Relaxed structures: P63/mmc Ti2InN(0001) on P-43m Cu3TaTe4(110)

12 cells of Ti2InN(0001) on 2 of Cu3TaTe4(110), with [11-20] along [001]; the film is strained by +4.9% and −3.6% in the plane and −0.2% along its normal. The learned potential PET-MAD placed the film on the substrate, for up to three pairs of terminations. DFT then relaxed up to 6 Å on each side of the interface, with the rest of the substrate held and the rest of the film rigid, and the same atoms of each slab alone.

The interface (36 Cu, 24 In, 24 N, 12 Ta, 48 Te and 48 Ti atoms), relaxed in r2SCAN+rVV10:
192
Lattice="5.9073 0 0 0 16.7084 0 0 0 50.4" pbc="T T F"
Te 4.506 0.056 6.576
Te 4.506 8.41 6.576
Cu 3.136 2.038 7.109
Cu 3.136 10.392 7.109
Te 1.46 6.197 8.709
Te 1.46 14.551 8.709
Cu 0.011 8.347 8.768
Ta 2.956 8.34 8.768
Cu 0.011 16.701 8.768
Ta 2.956 16.694 8.768
Te 1.381 2.213 8.851
Te 1.381 10.567 8.851
Te 4.481 4.18 10.791
Cu 2.918 6.252 10.848
Te 4.481 12.535 10.791
Cu 2.918 14.606 10.848
Cu 2.976 2.077 10.886
Te 4.487 8.332 10.939
Cu 2.976 10.431 10.886
Te 4.487 16.686 10.939
Te 1.424 2.014 12.954
Cu 0 4.177 12.954
Ta 2.954 4.177 12.954
Te 1.424 6.341 12.954
Te 1.424 10.368 12.954
Cu 0 12.531 12.954
Ta 2.954 12.531 12.954
Te 1.424 14.695 12.954
Te 4.484 0 14.968
Cu 2.954 2.089 15.043
Cu 2.954 6.266 15.043
Te 4.484 8.354 14.968
Cu 2.954 10.443 15.043
Cu 2.954 14.62 15.043
Te 4.484 4.177 15.118
Te 4.484 12.531 15.118
Cu 0 0 17.131
Ta 2.954 0 17.131
Te 1.424 2.163 17.131
Te 1.424 6.191 17.131
Cu 0 8.354 17.131
Ta 2.954 8.354 17.131
Te 1.424 10.518 17.131
Te 1.424 14.545 17.131
Te 4.484 4.177 19.145
Te 4.484 12.531 19.145
Cu 2.954 2.089 19.22
Cu 2.954 6.266 19.22
Cu 2.954 10.443 19.22
Cu 2.954 14.62 19.22
Te 4.484 0 19.295
Te 4.484 8.354 19.295
Te 1.424 2.014 21.308
Cu 0 4.177 21.308
Ta 2.954 4.177 21.308
Te 1.424 6.341 21.308
Te 1.424 10.368 21.308
Cu 0 12.531 21.308
Ta 2.954 12.531 21.308
Te 1.424 14.695 21.308
Te 4.484 0 23.322
Te 4.484 8.354 23.322
Cu 2.954 2.089 23.397
Cu 2.954 6.266 23.397
Cu 2.954 10.443 23.397
Cu 2.954 14.62 23.397
Te 4.484 4.177 23.472
Te 4.484 12.531 23.472
Cu 0 0 25.486
Ta 2.954 0 25.486
Te 1.424 2.163 25.486
Te 1.424 6.191 25.486
Cu 0 8.354 25.486
Ta 2.954 8.354 25.486
Te 1.424 10.518 25.486
Te 1.424 14.545 25.486
Te 4.519 4.22 27.202
Cu 3.225 14.523 27.337
Cu 2.993 2.212 27.549
Te 4.559 0.1 27.554
Cu 2.992 6.214 27.589
Te 4.499 8.373 27.65
Cu 1.328 4.239 27.744
Cu 2.749 10.359 27.723
Te 4.426 12.274 27.724
Te 1.088 14.122 29.004
Ta 3.24 4.222 29.783
Te 1.071 10.154 30.006
Ta 2.839 12.375 29.991
Te 2.471 1.524 30.116
Te 2.358 6.913 30.124
Te 0.107 3.972 30.183
Cu 5.503 12.367 30.199
Cu 5.104 6.918 30.329
Te 4 15.25 30.429
Cu 0.747 16.166 30.428
Ti 0.862 8.06 32.232
Ti 0.966 13.689 32.231
Ti 0.919 2.469 32.34
Ti 3.884 2.607 32.252
Ti 2.342 5.234 32.323
Ti 3.833 8.032 32.332
Ti 5.297 10.886 32.312
Ti 5.255 5.314 32.39
Ti 2.397 10.909 32.357
Ti 3.881 13.517 32.416
Ti 2.415 16.414 32.427
Ti 5.347 16.364 32.525
N 2.375 3.418 33.444
N 0.859 6.222 33.425
N 2.351 8.962 33.398
N 5.318 8.99 33.392
N 0.898 11.773 33.404
N 0.923 0.654 33.524
N 3.869 0.656 33.49
N 5.328 3.437 33.472
N 3.795 6.231 33.455
N 3.86 11.739 33.523
N 2.396 14.53 33.47
N 5.374 14.519 33.498
Ti 5.328 1.603 34.541
Ti 2.328 7.14 34.535
Ti 5.314 7.161 34.531
Ti 0.89 9.888 34.508
Ti 3.843 9.89 34.526
Ti 2.401 1.589 34.555
Ti 0.892 4.365 34.553
Ti 3.836 4.367 34.553
Ti 2.36 12.691 34.567
Ti 5.373 12.687 34.556
Ti 3.862 15.446 34.598
Ti 0.939 15.472 34.583
In 0.898 2.536 36.925
In 3.852 2.536 36.925
In 2.375 5.321 36.925
In 5.329 5.321 36.925
In 0.898 8.106 36.925
In 3.852 8.106 36.925
In 2.375 10.891 36.925
In 5.329 10.891 36.925
In 0.898 13.675 36.925
In 3.852 13.675 36.925
In 2.375 16.46 36.925
In 5.329 16.46 36.925
Ti 2.373 1.601 39.277
Ti 5.326 1.601 39.277
Ti 0.896 4.385 39.277
Ti 3.849 4.385 39.277
Ti 2.373 7.17 39.277
Ti 5.326 7.17 39.277
Ti 0.896 9.955 39.277
Ti 3.849 9.955 39.277
Ti 2.373 12.74 39.277
Ti 5.326 12.74 39.277
Ti 0.896 15.524 39.277
Ti 3.849 15.524 39.277
N 0.894 0.663 40.373
N 3.848 0.663 40.373
N 2.371 3.447 40.373
N 5.325 3.447 40.373
N 0.894 6.232 40.373
N 3.848 6.232 40.373
N 2.371 9.017 40.373
N 5.325 9.017 40.373
N 0.894 11.802 40.373
N 3.848 11.802 40.373
N 2.371 14.586 40.373
N 5.325 14.586 40.373
Ti 0.895 2.515 41.465
Ti 3.849 2.515 41.465
Ti 2.372 5.299 41.465
Ti 5.325 5.299 41.465
Ti 0.895 8.084 41.465
Ti 3.849 8.084 41.465
Ti 2.372 10.869 41.465
Ti 5.325 10.869 41.465
Ti 0.895 13.654 41.465
Ti 3.849 13.654 41.465
Ti 2.372 16.438 41.465
Ti 5.325 16.438 41.465
In 2.368 1.597 43.916
In 5.321 1.597 43.916
In 0.891 4.381 43.916
In 3.845 4.381 43.916
In 2.368 7.166 43.916
In 5.321 7.166 43.916
In 0.891 9.951 43.916
In 3.845 9.951 43.916
In 2.368 12.736 43.916
In 5.321 12.736 43.916
In 0.891 15.52 43.916
In 3.845 15.52 43.916

The strained slab of P63/mmc Ti2InN(0001) alone (24 In, 24 N and 48 Ti atoms), relaxed in r2SCAN+rVV10:
96
Lattice="5.9073 0 0 0 16.7084 0 0 0 25.6" pbc="T T F"
Ti 0.915 2.482 7.003
Ti 3.869 2.482 7.003
Ti 2.392 5.267 7.003
Ti 5.346 5.267 7.003
Ti 0.915 8.051 7.003
Ti 3.869 8.051 7.003
Ti 2.392 10.836 7.003
Ti 5.346 10.836 7.003
Ti 0.915 13.621 7.003
Ti 3.869 13.621 7.003
Ti 2.392 16.405 7.003
Ti 5.346 16.405 7.003
N 0.915 0.61 8.089
N 3.869 0.61 8.089
N 2.392 3.395 8.089
N 5.346 3.395 8.089
N 0.915 6.179 8.089
N 3.869 6.179 8.089
N 2.392 8.964 8.089
N 5.346 8.964 8.089
N 0.915 11.749 8.089
N 3.869 11.749 8.089
N 2.392 14.534 8.089
N 5.346 14.534 8.089
Ti 2.392 1.535 9.185
Ti 5.346 1.535 9.185
Ti 0.915 4.319 9.185
Ti 3.869 4.319 9.185
Ti 2.392 7.104 9.185
Ti 5.346 7.104 9.185
Ti 0.915 9.889 9.185
Ti 3.869 9.889 9.185
Ti 2.392 12.674 9.185
Ti 5.346 12.674 9.185
Ti 0.915 15.458 9.185
Ti 3.869 15.459 9.185
In 0.915 2.502 11.566
In 3.869 2.502 11.566
In 2.392 5.286 11.566
In 5.346 5.286 11.566
In 0.915 8.071 11.566
In 3.869 8.071 11.566
In 2.392 10.856 11.566
In 5.346 10.856 11.566
In 0.915 13.641 11.566
In 3.869 13.641 11.566
In 2.392 16.425 11.566
In 5.346 16.425 11.566
Ti 2.39 1.566 13.918
Ti 5.343 1.566 13.918
Ti 0.913 4.351 13.918
Ti 3.867 4.351 13.918
Ti 2.39 7.135 13.918
Ti 5.343 7.135 13.918
Ti 0.913 9.92 13.918
Ti 3.867 9.92 13.918
Ti 2.39 12.705 13.918
Ti 5.343 12.705 13.918
Ti 0.913 15.489 13.918
Ti 3.867 15.489 13.918
N 0.911 0.628 15.014
N 3.865 0.628 15.014
N 2.388 3.413 15.014
N 5.342 3.413 15.014
N 0.911 6.197 15.014
N 3.865 6.197 15.014
N 2.388 8.982 15.014
N 5.342 8.982 15.014
N 0.911 11.767 15.014
N 3.865 11.767 15.014
N 2.388 14.552 15.014
N 5.342 14.552 15.014
Ti 0.912 2.48 16.106
Ti 3.866 2.48 16.106
Ti 2.389 5.265 16.106
Ti 5.343 5.265 16.106
Ti 0.912 8.049 16.106
Ti 3.866 8.049 16.106
Ti 2.389 10.834 16.106
Ti 5.343 10.834 16.106
Ti 0.912 13.619 16.106
Ti 3.866 13.619 16.106
Ti 2.389 16.404 16.106
Ti 5.343 16.404 16.106
In 2.385 1.562 18.556
In 5.339 1.562 18.556
In 0.908 4.347 18.556
In 3.862 4.347 18.556
In 2.385 7.131 18.556
In 5.339 7.131 18.556
In 0.908 9.916 18.556
In 3.862 9.916 18.556
In 2.385 12.701 18.556
In 5.339 12.701 18.556
In 0.908 15.486 18.556
In 3.862 15.486 18.556
